Relaxed point defects in AlB2P3 (Cc)

Each is one defect in a periodic cell, named by the atoms that it adds and removes. Nearby atoms may have rearranged, and its site needn't be the most stable one. Unless it was free, the lattice is the bulk crystal's, which may come from another functional.

One interstitial H atom (Al6B12HP18, net moment 1 μB), relaxed in r2SCAN with the lattice free:
37
Lattice="7.8959 0.0152 -5.4277 9.004 -5.1615 0.1894 -9.0355 -5.2165 -0.2061" pbc="T T T"
B 4.966 -7.878 -5.448
P 1.61 -2.836 -3.771
P 1.726 -6.007 -3.588
P 4.809 -0.758 -3.491
P 5.049 -7.936 -3.439
P 7.753 -5.991 -3.448
P -1.048 -4.117 -3.413
P 8.057 -2.789 -3.439
P 5.101 -4.028 -3.227
P 11.071 -4.042 -3.157
B 0.927 -7.685 -2.872
Al -2.075 -6.101 -2.878
B 0.818 -4.374 -2.859
H 3.113 -2.63 -2.874
B 3.933 -9.48 -2.757
B 6.961 -7.659 -2.673
Al 3.933 -6.004 -2.746
Al 9.934 -6.007 -2.654
B 6.96 -4.322 -2.687
B 4.32 -2.39 -2.532
P 1.024 -7.592 -0.857
P -5.219 -4.392 -0.942
P 0.807 -4.362 -0.829
P -1.894 -2.402 -0.827
P -1.911 -6.29 -0.591
P 6.818 -4.37 -0.648
P 4.242 -2.372 -0.582
P 1.155 -1.143 -0.576
P 4.068 -6.315 -0.473
B -5.997 -6.082 -0.164
Al -0.015 -9.539 -0.083
B 2.897 -7.908 -0.099
B -0.014 -6.048 -0.056
Al -3.025 -4.291 -0.084
B 0.032 -2.701 -0.05
Al 3.025 -4.29 -0.015
B 5.982 -6.063 0.108
